Relaxed surfaces of Zr5Ge4 (P41212)

Miller indices refer to the conventional cell with roughly a = 7.3 Å, c = 13.2 Å. A slab's termination, or an adsorbate's site, needn't be the most stable one. Unless it was free, the lattice is the bulk crystal's, which may come from another functional.

A (110) slab with S added as an adsorbate (32 Ge, 1 S and 40 Zr atoms), relaxed in RPBE with the first 36 atoms held:
73
Lattice="10.3611 0 0 0 13.3141 0 0 0 23.7577" pbc="T T F"
Ge 9.104 4.25 6.161
Ge 4.624 4.475 6.153
Ge 5.737 8.839 6.153
Ge 1.258 9.064 6.161
Zr 0 6.657 6.324
Zr 1.775 3.901 6.634
Zr 6.933 6.217 6.619
Zr 3.428 7.098 6.619
Zr 8.586 9.413 6.634
Ge 6.946 0.791 6.766
Ge 3.415 12.523 6.766
Zr 4.418 1.77 7.081
Zr 5.943 11.544 7.081
Zr 9.532 1.747 7.237
Zr 0.829 11.567 7.237
Ge 1.775 1.083 7.615
Ge 8.586 12.231 7.615
Zr 6.965 3.335 7.94
Zr 3.396 9.979 7.94
Ge 1.724 5.742 8.544
Ge 8.637 7.572 8.544
Zr 4.398 4.997 8.884
Zr 9.557 4.957 8.909
Zr 5.963 8.317 8.884
Zr 0.804 8.357 8.909
Ge 6.925 5.714 9.49
Ge 3.437 7.6 9.49
Zr 0 0 9.719
Ge 4.866 2.262 9.699
Ge 5.495 11.052 9.699
Zr 6.945 0.34 9.751
Ge 8.918 2.389 9.777
Zr 1.779 2.967 9.817
Zr 8.582 10.347 9.817
Ge 1.443 10.925 9.777
Zr 3.416 12.974 9.751
Zr 6.96 3.691 11.439
Zr 3.399 9.623 11.436
Ge 3.757 4.259 11.47
Ge 10.035 4.398 11.548
Zr 1.761 6.309 11.501
Zr 5.181 6.652 11.535
Zr 8.591 7.007 11.499
Ge 6.612 9.06 11.479
Ge 0.305 8.922 11.559
Ge 1.742 0.929 11.765
Ge 8.615 12.375 11.785
Zr 4.382 1.681 12.337
Zr 5.984 11.636 12.349
Zr 9.577 1.664 12.38
Zr 0.775 11.646 12.374
Ge 6.914 0.953 12.709
Ge 3.452 12.383 12.752
Zr 1.787 3.338 13.275
Zr 8.561 9.996 13.335
Ge 6.968 5.57 13.643
Ge 3.39 7.728 13.639
Zr 4.368 4.892 14.011
Zr 5.995 8.365 13.998
Zr 9.616 4.921 14.17
Zr 0.742 8.405 14.174
Ge 1.789 5.85 14.494
Ge 8.581 7.463 14.499
Zr 1.732 0.425 14.656
Zr 7.057 2.766 14.678
Zr 3.362 10.534 14.65
Zr 8.587 12.908 14.745
Zr 5.216 0.049 15.018
Ge 10.022 2.281 15.049
Ge 3.801 2.386 15.032
Ge 6.308 10.85 15.037
Ge 0.515 11.11 15.1
S 7.14 0.944 16.445

A (001) slab (32 Ge and 40 Zr atoms), relaxed in r2SCAN with the first 26 atoms held:
72
Lattice="7.2586 0 0 0 14.5172 0 0 0 28.1992" pbc="T T F"
Ge 1.022 1.459 11.832
Ge 1.022 8.717 11.832
Zr 6.142 7.246 12.424
Zr 6.142 14.505 12.424
Zr 2.513 3.642 12.475
Zr 2.513 10.9 12.475
Ge 4.651 2.17 13.067
Ge 4.651 9.429 13.067
Ge 0.286 5.065 13.226
Ge 0.286 12.323 13.226
Zr 2.503 7.252 13.692
Zr 2.503 14.51 13.692
Zr 4.874 4.874 14.1
Zr 4.874 12.132 14.1
Zr 7.252 2.503 14.508
Zr 7.252 9.761 14.508
Ge 5.065 0.286 14.974
Ge 5.065 7.544 14.974
Ge 2.17 4.651 15.132
Ge 2.17 11.91 15.132
Zr 3.642 2.513 15.724
Zr 3.642 9.771 15.724
Zr 7.246 6.142 15.775
Zr 7.246 13.4 15.775
Ge 1.459 1.022 16.367
Ge 1.459 8.28 16.367
Zr 2.543 9.457 7.621
Ge 1.972 6.846 8.114
Ge 1.934 14.047 8.139
Zr 0.038 11.902 8.238
Zr 7.209 4.713 8.323
Ge 5.151 10.015 8.453
Ge 5.241 2.788 8.577
Zr 3.556 4.794 9.092
Zr 3.529 12.109 9.078
Zr 7.247 1.116 9.156
Zr 7.181 8.41 9.179
Ge 5.778 13.502 9.832
Ge 1.537 3.23 9.893
Ge 5.728 6.271 9.877
Ge 1.546 10.498 9.926
Zr 3.558 1.104 10.162
Zr 3.588 8.397 10.293
Zr 1.222 5.996 10.783
Zr 1.22 13.253 10.808
Zr 6.163 10.896 11.245
Zr 6.163 3.646 11.281
Ge 3.889 5.816 11.655
Ge 3.9 13.099 11.651
Ge 5.82 3.89 16.534
Ge 5.834 11.157 16.566
Zr 3.643 13.434 16.922
Zr 3.643 6.148 16.952
Zr 5.999 1.223 17.412
Zr 5.993 8.475 17.393
Zr 1.141 3.594 17.9
Zr 1.112 10.816 18.042
Ge 3.245 1.562 18.272
Ge 6.287 5.75 18.32
Ge 3.232 8.776 18.301
Ge 6.226 13.011 18.373
Zr 1.115 7.235 19.044
Zr 1.152 14.447 18.995
Zr 4.847 3.549 19.117
Zr 4.795 10.791 19.134
Ge 2.802 12.49 19.64
Ge 2.753 5.174 19.748
Zr 4.722 7.198 19.889
Zr 4.634 0.055 19.961
Ge 6.877 1.981 20.069
Ge 6.772 9.178 20.059
Zr 2.211 2.561 20.579

A (101) slab (32 Ge and 40 Zr atoms), relaxed in r2SCAN:
72
Lattice="7.2586 0 0 0 15.0634 0 0 0 27.6921" pbc="T T F"
Ge 6 3.39 7.59
Ge 1.06 13.644 7.683
Zr 7.195 0.993 8.181
Ge 2.304 6.79 8.176
Zr 3.756 2.116 8.424
Zr 1.153 4.351 8.708
Ge 5.961 10.194 8.725
Zr 4.676 5.439 8.903
Zr 6.138 13.012 9.07
Zr 1.243 11.067 9.169
Zr 7.237 7.86 9.297
Zr 3.619 8.839 9.471
Ge 5.031 0.282 9.946
Ge 3.938 11.563 9.893
Zr 2.474 14.066 9.893
Ge 1.537 1.851 10.141
Zr 5.999 2.871 10.433
Ge 3.362 3.77 10.593
Ge 6.906 5.478 10.719
Zr 2.395 6.327 11.001
Ge 5.044 7.38 11.188
Ge 1.501 8.991 11.216
Ge 0.289 12.595 11.328
Zr 7.218 0.306 11.682
Zr 6.117 10.179 11.675
Zr 4.862 13.288 11.958
Zr 1.118 3.734 12.237
Zr 3.666 1.382 12.257
Zr 2.528 11.31 12.26
Ge 2.157 14.124 12.739
Zr 4.746 4.84 12.821
Zr 0.004 7.251 12.831
Ge 6.244 2.501 13.25
Zr 3.621 8.268 13.441
Ge 2.167 5.835 13.717
Ge 4.646 11.072 13.842
Ge 1.017 9.704 13.851
Ge 5.797 14.941 13.975
Zr 7.25 12.508 14.251
Ge 2.615 3.211 14.442
Zr 1.117 0.873 14.872
Zr 3.634 13.525 14.861
Ge 5.786 6.653 14.953
Zr 0.037 4.331 15.435
Zr 6.158 9.466 15.432
Zr 4.747 1.979 15.456
Zr 1.233 7.489 15.734
Zr 3.588 5.407 16.01
Zr 2.488 10.597 16.017
Ge 3.918 8.181 16.364
Ge 5.131 11.785 16.476
Ge 1.414 13.396 16.504
Zr 6.024 14.45 16.692
Ge 3.276 0.235 16.973
Ge 6.991 1.943 17.099
Zr 2.37 2.841 17.26
Ge 5.166 3.862 17.551
Ge 1.402 5.43 17.746
Zr 6.103 6.71 17.799
Ge 0.309 9.213 17.799
Zr 7.249 11.937 18.221
Zr 3.608 12.917 18.395
Zr 4.873 9.709 18.524
Zr 2.509 7.765 18.622
Zr 1.047 0.274 18.789
Zr 4.782 1.362 18.984
Ge 2.332 10.582 18.967
Zr 0.127 3.596 19.268
Zr 3.566 4.72 19.512
Ge 5.934 13.986 19.516
Ge 4.689 7.132 20.009
Ge 2.37 2.323 20.102

A (115) slab (80 Ge and 100 Zr atoms), relaxed in r2SCAN with the first 64 atoms held:
180
Lattice="10.2652 0 0 5.1326 28.8584 0 0 0 26.2652" pbc="T T F"
Zr 9.467 7.474 11.05
Zr 6.898 10.346 10.998
Zr 6.907 4.654 11.132
Zr 4.352 7.513 11.086
Ge 5.442 27.734 11.095
Ge 3.378 1.275 11.25
Zr 8.505 24.258 11.723
Ge 8.511 18.382 12.195
Zr 12.04 15.003 12.313
Ge 5.442 20.781 12.35
Zr 1.765 9.311 12.448
Zr 9.484 12.144 12.359
Zr 4.334 12.182 12.396
Ge 1.753 3.072 12.47
Ge 3.379 17.384 12.53
Ge 11.614 20.853 12.491
Ge 6.887 12.873 12.706
Zr 5.133 15.185 12.678
Ge 4.824 5.514 12.781
Zr 11.046 25.711 12.802
Zr 13.623 28.575 12.754
Ge 8.916 5.587 12.921
Zr 6.892 7.546 12.896
Ge 8.916 9.505 12.872
Zr 11.064 18.233 12.938
Zr 8.5 21.085 12.896
Zr 13.633 22.866 12.897
Zr 5.931 25.718 12.855
Ge 4.824 9.578 13.012
Zr 8.491 15.376 13.039
Zr 5.913 18.24 12.991
Ge 6.887 2.22 13.086
Zr 10.265 28.766 13.114
Zr 1.765 5.782 13.345
Ge 12.019 12.02 13.323
Ge 6.482 23.098 13.302
Ge 8.512 26.567 13.263
Zr 4.334 2.91 13.397
Zr 9.484 2.949 13.434
Ge 10.574 23.17 13.443
Zr 1.775 0.09 13.48
Ge 13.644 25.569 13.598
Zr 13.638 19.693 14.07
Ge 3.378 13.817 14.543
Zr 4.352 7.579 14.706
Zr 9.467 7.618 14.743
Zr 6.907 10.438 14.661
Ge 10.574 16.217 14.697
Zr 6.898 4.747 14.795
Ge 6.482 16.288 14.838
Ge 12.019 27.366 14.817
Ge 8.512 12.82 14.878
Zr 10.265 10.621 15.026
Ge 9.956 0.95 15.128
Ge 1.754 8.309 15.054
Zr 5.913 21.146 15.15
Zr 8.491 24.011 15.101
Zr 1.76 2.982 15.244
Ge 3.783 4.941 15.219
Zr 3.368 16.521 15.243
Zr 8.5 18.302 15.245
Zr 11.064 21.154 15.203
Ge 3.783 1.023 15.268
Zr 5.931 13.669 15.285
Ge 0.326 1.154 7.69
Ge 6.375 1.235 7.719
Ge 12.034 11.81 7.742
Zr 9.476 21.221 7.734
Ge 13.571 26.428 7.687
Ge 8.473 27.309 7.652
Ge 6.982 22.31 7.812
Zr 4.499 21.302 7.916
Ge 9.014 18.596 8.013
Zr 12.076 24.131 7.955
Zr 5.047 24.315 7.955
Zr 12.153 18.598 8.132
Zr 5.803 5.976 8.236
Zr 11.066 6.017 8.239
Ge 4.726 14.704 8.167
Zr 6.875 16.674 8.159
Zr 11.044 27.458 8.219
Zr 3.357 1.182 8.335
Zr 8.528 8.851 8.339
Ge 6.94 11.203 8.294
Ge 9.097 14.719 8.263
Ge 4.713 18.704 8.26
Zr 5.92 27.429 8.286
Ge 1.287 3.342 8.42
Ge 3.328 6.932 8.413
Zr 5.196 9.012 8.372
Ge 12.059 21.28 8.445
Zr 8.481 3.075 8.472
Zr 8.478 24.599 8.542
Ge 5.523 3.402 8.712
Zr 4.316 12.036 8.653
Zr 9.499 12.058 8.67
Zr 12.009 14.62 8.751
Ge 8.476 5.881 8.862
Zr 1.745 9.22 8.988
Zr 13.617 28.827 9.217
Zr 6.927 19.543 9.843
Ge 13.676 22.947 9.929
Zr 6.916 13.852 10.029
Zr 4.375 16.742 10.024
Zr 9.465 16.77 10.019
Ge 10.622 25.401 10.04
Ge 6.397 25.406 10.136
Zr 3.328 4.23 10.249
Ge 6.859 7.631 10.155
Ge 8.529 21.946 10.173
Zr 10.304 19.754 10.288
Zr 0.792 1.404 10.447
Ge 12.016 17.278 10.427
Zr 5.915 1.399 10.508
Ge 9.904 10.118 10.478
Ge 3.849 10.151 10.543
Ge 3.823 14.06 10.513
Zr 12.02 12.107 10.559
Ge 9.91 14.126 10.647
Zr 5.958 22.752 10.563
Zr 11.071 22.828 10.65
Zr 13.641 25.635 10.572
Zr 8.5 27.441 10.624
Zr 10.261 4.467 10.724
Ge 1.774 6.767 10.743
Zr 13.61 20.003 10.697
Ge 6.895 16.579 10.93
Ge 11.639 27.675 10.933
Ge 8.529 2.185 10.984
Ge 9.912 4.974 15.321
Zr 3.362 10.904 15.423
Zr 11.043 13.671 15.352
Ge 6.879 26.673 15.364
Zr 5.165 24.201 15.503
Ge 6.858 7.446 15.638
Ge 13.634 22.006 15.618
Ge 11.526 18.531 15.663
Zr 6.928 1.231 15.751
Ge 5.482 18.565 15.754
Zr 9.505 27.215 15.765
Zr 14.591 27.178 15.764
Ge 8.525 21.006 15.863
Zr 12.049 24.404 15.941
Zr 8.479 15.113 16.57
Zr 1.752 5.888 16.837
Ge 8.502 9.233 16.89
Zr 1.747 0.467 17.051
Zr 9.52 3.023 17.123
Zr 4.33 3.051 17.115
Ge 5.464 11.687 17.136
Zr 13.604 19.363 17.256
Ge 6.921 22.685 17.345
Zr 5.204 6.028 17.41
Ge 11.592 11.695 17.366
Zr 8.474 11.993 17.373
Zr 3.357 13.919 17.423
Ge 9.101 0.37 17.515
Ge 6.961 3.866 17.482
Zr 8.532 6.24 17.453
Zr 11.074 8.995 17.517
Zr 11.046 16.527 17.527
Ge 9.85 25.254 17.534
Ge 4.735 0.396 17.613
Zr 5.869 9.079 17.566
Zr 5.902 16.515 17.581
Zr 11.998 27.264 17.617
Ge 3.372 8.118 17.737
Zr 7.022 25.365 17.664
Zr 10.175 19.64 17.84
Zr 6.93 19.828 17.842
Ge 14.134 25.357 17.772
Ge 12.103 21.667 17.936
Zr 9.618 22.656 17.872
Ge 1.787 3.283 18.058
Ge 6.343 13.876 18.08
Ge 10.598 13.933 18.11
Ge 8.432 17.523 18.105
Zr 4.341 22.735 18.052
Ge 3.336 16.689 18.196
Zr 3.46 10.706 18.663

A (114) slab (64 Ge and 80 Zr atoms), relaxed in r2SCAN with the first 58 atoms held:
144
Lattice="10.2652 0 0 0 24.4073 0 0 0 26.1026" pbc="T T F"
Ge 5.442 6.271 11.234
Zr 0.781 11.221 11.21
Zr 0 14.292 11.227
Zr 9.467 17.308 11.22
Ge 8.511 3.867 11.311
Zr 5.931 11.233 11.262
Zr 4.352 17.35 11.253
Ge 1.349 6.356 11.368
Zr 3.368 8.399 11.579
Ge 8.512 12.118 11.586
Zr 6.907 14.509 11.573
Ge 3.379 2.907 11.741
Zr 8.5 6.626 11.748
Zr 1.775 0.516 11.754
Ge 6.482 8.669 11.959
Ge 3.378 11.157 12.016
Zr 5.133 0.732 12.1
Zr 0.798 3.791 12.064
Zr 5.913 3.803 12.117
Ge 0.309 8.754 12.093
Zr 4.334 22.124 12.107
Zr 9.484 22.081 12.074
Ge 6.887 22.841 12.35
Zr 8.491 0.957 12.44
Zr 1.765 19.271 12.435
Ge 8.916 19.505 12.838
Ge 4.824 19.591 12.971
Ge 1.753 22.051 13.046
Zr 3.373 5.353 13.051
Ge 1.753 13.063 13.057
Ge 4.824 15.523 13.132
Zr 6.892 17.557 13.051
Ge 8.916 15.61 13.264
Zr 8.491 9.75 13.663
Zr 1.765 15.844 13.668
Ge 6.887 12.273 13.753
Ge 0.309 1.953 14.01
Zr 0.798 6.916 14.038
Zr 5.913 6.904 13.986
Zr 5.133 9.975 14.003
Zr 4.334 12.991 13.996
Zr 9.484 13.033 14.029
Ge 6.482 2.038 14.144
Ge 3.378 23.957 14.087
Zr 1.775 10.191 14.349
Zr 8.5 4.081 14.354
Ge 3.379 7.8 14.362
Zr 3.368 2.308 14.524
Zr 6.907 20.606 14.529
Ge 8.512 22.997 14.516
Ge 1.349 4.351 14.735
Ge 8.511 6.84 14.791
Zr 4.352 17.764 14.85
Zr 5.931 23.881 14.84
Ge 5.442 4.436 14.868
Zr 9.467 17.806 14.883
Zr 0 20.822 14.875
Zr 0.781 23.893 14.892
Zr 6.968 1.593 7.54
Ge 1.796 21.364 7.513
Ge 4.746 24.323 7.643
Ge 9.132 24.325 7.734
Ge 6.96 20.758 8.126
Zr 1.763 24.233 8.207
Zr 8.532 18.425 8.388
Zr 5.203 18.597 8.403
Zr 4.343 21.674 8.409
Zr 9.522 21.685 8.397
Ge 0.319 10.685 8.497
Ge 6.374 10.771 8.503
Zr 0.804 15.594 8.571
Zr 5.806 15.555 8.559
Ge 3.33 16.53 8.638
Ge 3.317 7.979 8.654
Ge 8.394 7.085 8.837
Zr 8.488 12.69 9.02
Ge 1.276 12.949 9.007
Zr 1.75 18.868 8.994
Zr 3.348 10.77 9.124
Zr 6.891 4.714 9.219
Ge 8.48 15.515 9.202
Zr 4.449 2.128 9.313
Ge 1.8 2.856 9.27
Zr 10.17 5.036 9.279
Zr 0.762 8.15 9.302
Zr 5.883 8.2 9.257
Ge 5.516 13.032 9.26
Zr 9.518 2.056 9.429
Zr 6.926 23.575 9.61
Zr 3.333 5.341 9.801
Zr 8.469 9.66 10.114
Ge 3.818 23.867 10.052
Ge 9.951 23.893 10.19
Ge 6.918 1.921 10.254
Ge 6.861 17.377 10.314
Zr 1.771 21.881 10.292
Ge 3.859 19.937 10.447
Ge 9.907 19.899 10.383
Zr 3.33 14.006 10.728
Zr 6.905 20.154 10.905
Ge 1.775 16.586 10.989
Ge 1.782 18.534 15.091
Zr 6.896 14.968 15.197
Zr 3.367 21.145 15.247
Ge 3.869 15.193 15.651
Ge 9.919 15.232 15.712
Zr 1.77 13.278 15.791
Ge 6.863 17.725 15.791
Ge 6.909 8.731 15.858
Ge 9.964 11.227 15.907
Zr 8.478 1.04 15.981
Ge 3.788 11.282 16.024
Zr 3.339 5.411 16.282
Zr 6.914 11.49 16.565
Zr 9.469 8.666 16.742
Zr 0.781 2.548 16.796
Zr 5.896 2.534 16.849
Zr 10.193 5.667 16.804
Zr 6.919 5.882 16.836
Ge 1.788 7.899 16.812
Zr 4.425 8.655 16.815
Ge 8.514 19.622 16.871
Ge 5.468 22.093 16.88
Zr 3.353 24.351 16.94
Zr 1.776 16.29 17.115
Ge 1.334 22.121 17.093
Zr 8.477 22.416 17.079
Ge 8.429 3.595 17.269
Ge 3.332 2.792 17.452
Zr 0.834 19.438 17.487
Ge 0.339 0.019 17.61
Zr 5.88 19.537 17.554
Ge 6.35 24.367 17.598
Zr 4.346 13.459 17.684
Zr 9.538 13.454 17.692
Zr 5.23 16.478 17.71
Zr 8.535 16.689 17.716
Ge 3.391 18.58 17.844
Zr 1.759 10.92 17.884
Ge 6.976 14.31 17.964
Ge 9.187 10.835 18.295
Ge 4.641 10.847 18.374
Zr 3.459 21.253 18.484
Ge 1.804 13.799 18.578

A (212) slab (64 Ge and 80 Zr atoms), relaxed in r2SCAN with the first 59 atoms held:
144
Lattice="15.0634 0 0 -3.4977 15.8493 0 0 0 27.3184" pbc="T T F"
Zr -1.47 8.486 11.394
Zr 11.291 1.847 11.513
Ge -0.092 6.15 11.497
Ge 3.84 14.938 11.637
Ge 14.105 2.319 11.738
Ge 1.97 12.989 11.883
Zr 1.385 0.815 11.958
Ge -1.625 11.134 11.998
Zr 10.599 10.022 12.061
Zr 9.81 15.414 12.189
Zr 12.523 4.948 12.313
Ge 9.676 3.855 12.383
Zr 1.998 7.734 12.429
Zr 6.68 14.138 12.411
Ge 6.671 6.601 12.467
Zr 5.389 9 12.504
Ge 5.805 2.727 12.727
Ge 9.136 12.732 12.721
Ge 8.142 8.841 12.884
Zr 11.889 13.119 12.862
Zr 4.822 0.029 12.955
Zr 9.486 6.446 12.967
Zr 8.253 1.312 13.058
Ge 5.416 11.646 13.108
Zr 2.828 10.644 13.188
Zr 0.891 4.154 13.326
Ge 0.245 9.631 13.264
Zr 4.328 5.419 13.423
Ge 11.863 7.821 13.421
Ge 3.226 2.642 13.564
Ge 11.101 0.52 13.813
Zr 0.217 12.316 13.843
Ge -1.011 14.678 13.905
Zr 3.685 13.587 13.993
Zr -0.613 7.083 14.103
Zr 7.468 4.402 14.186
Zr 13.594 1.838 14.306
Zr 7.793 11.048 14.426
Ge 11.474 15.351 14.41
Ge 3.84 8.29 14.549
Ge 10.608 11.52 14.651
Ge 1.97 6.34 14.796
Ge 13.439 4.486 14.911
Zr -2.113 10.016 14.871
Zr 10.599 3.374 14.974
Zr 9.81 8.766 15.102
Zr 9.025 14.149 15.226
Zr 1.998 1.086 15.342
Zr 6.68 7.489 15.324
Ge 6.178 13.056 15.296
Zr 5.389 2.352 15.417
Ge 3.173 15.801 15.38
Ge 9.136 6.084 15.634
Ge 2.307 11.927 15.64
Ge 8.142 2.193 15.797
Zr 11.889 6.471 15.775
Zr 1.325 9.23 15.867
Zr 5.988 15.647 15.88
Zr 4.756 10.513 15.971
Ge 6.835 0.343 7.724
Ge 0.494 5.586 7.682
Zr 4.452 1.541 7.977
Zr 7.833 2.921 7.996
Zr 2.841 4.55 8.23
Zr 10.844 1.897 8.387
Ge -0.105 12.626 8.621
Zr -1.344 15.002 8.56
Ge 1.746 1.938 8.748
Ge 7.648 5.684 8.666
Zr 11.491 8.693 8.713
Ge -0.931 9.2 8.785
Ge 5.448 3.992 8.879
Zr 13.336 6.233 9.168
Zr 14.066 0.907 9.426
Zr 1.243 7.515 9.357
Ge 9.673 10.462 9.414
Zr 1.933 14.348 9.368
Ge 12.628 3.549 9.541
Zr 5.314 15.549 9.492
Zr -2.512 11.553 9.551
Zr 10.143 4.807 9.745
Ge 6.724 13.211 9.659
Ge 5.755 9.387 9.758
Ge 8.096 15.475 9.8
Zr 0.314 3.919 9.931
Zr 9.545 13.096 10.08
Zr 4.91 6.66 10.157
Zr 8.144 7.906 10.215
Ge 8.922 2.311 10.319
Ge 3.738 0.388 10.398
Zr 6.287 1.441 10.355
Ge 11.861 14.458 10.402
Ge 3.291 9.331 10.478
Zr 0.851 10.792 10.52
Zr 4.398 12.093 10.666
Ge 11.084 7.174 10.8
Zr 3.685 3.1 10.899
Ge 2.531 5.485 10.929
Zr 7.169 4.39 11.09
Zr 7.47 11.042 11.141
Zr -0.624 13.736 11.227
Ge 5.425 5.022 15.984
Ge 0.236 3.007 16.125
Zr 2.852 3.986 16.053
Zr -2.641 13.343 16.206
Ge 11.797 1.16 16.34
Zr 0.819 14.604 16.305
Ge -0.298 11.846 16.504
Ge -1.047 8.082 16.771
Ge 7.643 9.779 16.842
Zr 0.33 5.7 16.882
Zr 14.425 0.402 16.965
Zr 3.737 6.923 17.073
Zr 3.977 13.612 17.19
Zr 7.798 4.379 17.345
Ge 11.533 8.735 17.313
Zr 10.121 11.003 17.252
Ge 3.872 1.629 17.479
Zr 12.884 3.308 17.537
Ge -1.537 15.512 17.637
Ge 10.551 4.849 17.678
Zr 7.064 12.613 17.742
Zr 9.02 7.514 17.892
Ge 9.836 13.695 17.928
Zr 6.735 0.799 18.052
Ge 3.124 9.288 18.131
Zr 9.759 2.179 18.178
Ge 6.338 6.494 18.223
Zr -1.621 10.405 18.271
Zr 1.852 11.669 18.344
Zr 1.347 2.42 18.556
Zr 4.841 3.964 18.619
Ge 2.326 5.04 18.645
Zr 5.829 9.033 18.637
Ge 5.742 15.223 18.619
Ge 4.673 11.454 18.701
Zr 8.37 15.811 18.716
Ge 11.792 12.379 18.965
Ge 1.955 14.306 18.973
Zr -0.681 13.321 19.065
Ge 13.922 1.618 19.53
Ge 7.209 2.921 19.522
Zr -3.192 15.104 19.635
Zr 3.636 0.232 19.758

A (213) slab (64 Ge and 80 Zr atoms), relaxed in r2SCAN with the first 61 atoms held:
144
Lattice="16.2307 0 0 -3.2461 16.4029 0 0 0 25.5879" pbc="T T F"
Zr 7.627 5.57 10.884
Ge 1.412 6.541 10.936
Zr -1.01 8.097 10.886
Ge 5.008 4.841 10.978
Zr 12.366 3.223 11.213
Zr 9.785 7.804 11.176
Zr 2.111 14 11.194
Ge 1.68 2.52 11.312
Ge 1.885 9.185 11.309
Zr 7.049 12.028 11.343
Zr 7.503 0.268 11.391
Zr 11.98 10.075 11.432
Ge -1.68 10.765 11.37
Ge -0.467 13.19 11.446
Ge 12.209 14.878 11.386
Zr 4.359 7.512 11.468
Zr -0.498 4.547 11.631
Ge 10.205 5.091 11.584
Zr 9.692 16.308 11.586
Ge 6.879 3.026 11.73
Zr -1.113 15.943 11.778
Ge 10.464 1.216 11.891
Ge 4.73 13.695 11.863
Zr 4.251 2.257 11.952
Zr 10.236 12.984 11.952
Zr 12.474 6.499 12.229
Ge 5.767 9.827 12.445
Zr 7.003 14.917 12.522
Ge 7.268 7.573 12.601
Zr 2.69 4.846 12.724
Ge 14.346 2.112 12.839
Zr 0.63 11.011 12.786
Ge 1.834 16.164 12.864
Zr 9.109 3.167 13.271
Zr 13.603 12.994 13.339
Ge 2.86 12.442 13.376
Zr 1.135 7.497 13.496
Ge 11.15 8.468 13.548
Zr 8.728 10.024 13.498
Ge 14.746 6.768 13.59
Zr 5.874 5.151 13.825
Zr 3.293 9.731 13.788
Zr 11.85 15.927 13.807
Ge 11.418 4.448 13.924
Ge 11.623 11.113 13.921
Ge 8.963 0.402 13.998
Zr 1.01 2.196 14.003
Zr 5.488 12.002 14.044
Ge 8.059 12.692 13.982
Zr 0.557 13.956 13.956
Zr 14.098 9.44 14.08
Ge 9.271 15.117 14.058
Zr 6.446 1.832 14.198
Zr 9.241 6.474 14.244
Ge 3.713 7.018 14.196
Ge 0.386 4.953 14.342
Zr 11.871 1.467 14.39
Ge 3.972 3.143 14.503
Ge -1.762 15.622 14.476
Zr 13.989 4.185 14.565
Zr 3.744 14.911 14.564
Zr 15.603 1.013 7.514
Zr 13.772 7.281 7.655
Ge 8.016 14.513 7.774
Ge -0.285 8.808 8.134
Zr 14.068 3.7 8.243
Zr 2.738 15.473 8.239
Ge 7.806 4.64 8.256
Ge 11.443 2.951 8.444
Ge 0.535 3.207 8.483
Zr 10.333 9.161 8.526
Zr -0.001 5.983 8.57
Zr 5.576 6.325 8.619
Ge 8.496 7.105 8.599
Zr 8.456 11.999 8.585
Ge 8.057 0.654 8.653
Zr 13.598 10.147 8.703
Ge 2.567 12.834 8.721
Zr 2.243 8.127 8.815
Ge 4.731 8.921 8.839
Ge 5.892 11.262 8.815
Ge 11.224 11.824 8.927
Zr -0.051 14.359 8.934
Ge -2.561 15.576 8.929
Ge 13.36 1.165 9.045
Zr 2.503 1.284 8.977
Zr 10.717 14.788 8.962
Zr 10.947 5.584 9.067
Zr 5.966 2.682 9.156
Zr 5.402 13.971 9.232
Zr 10.709 0.291 9.285
Zr 2.732 4.548 9.578
Zr 0.51 11.089 9.585
Ge 12.353 7.928 9.853
Zr 9.145 2.909 9.966
Ge 13.798 5.657 9.992
Zr 7.139 9.046 10.047
Zr 13.463 12.977 9.955
Ge 4.637 0.162 10.185
Ge 8.322 14.21 10.274
Zr 15.633 1.244 10.607
Ge 9.339 10.534 10.788
Zr 3.851 11.059 10.754
Zr 5.959 8.48 14.986
Ge -0.733 11.761 15.085
Ge 0.75 9.507 15.261
Zr 3.76 0.447 15.354
Ge 7.854 4.063 15.43
Zr 12.429 6.784 15.433
Zr 10.425 12.964 15.371
Ge 14.749 1.685 15.465
Zr 7.115 14.751 15.836
Zr 2.553 5.153 15.867
Zr 2.218 11.978 15.938
Ge 8.362 8.657 16.042
Zr 10.895 9.495 16.202
Ge 12.641 14.396 16.16
Zr -0.605 7.046 16.252
Ge 4.617 10.503 16.332
Zr 8.602 1.47 16.469
Zr 10.597 4.119 16.497
Zr 2.867 8.343 16.522
Zr 7.567 11.349 16.468
Zr 13.068 11.627 16.486
Ge 4.96 13.116 16.508
Ge 4.932 6.251 16.566
Zr -0.91 13.917 16.634
Ge 1.68 14.604 16.56
Zr 0.597 0.529 16.745
Ge 6.135 0.487 16.717
Zr 10.241 15.848 16.661
Ge 2.468 2.507 16.785
Zr 5.468 3.252 16.82
Zr -0.075 3.72 16.865
Ge 10.166 6.878 16.945
Ge 13.545 8.881 16.853
Ge 11.19 1.009 17.098
Zr 7.559 6.199 17.119
Ge 13.679 5.076 17.206
Zr -0.597 10.345 17.44
Zr 13.385 2.466 17.559
Ge 8.842 13.599 17.592
Ge 10.093 11.522 17.734
Ge 8.092 3.714 17.926
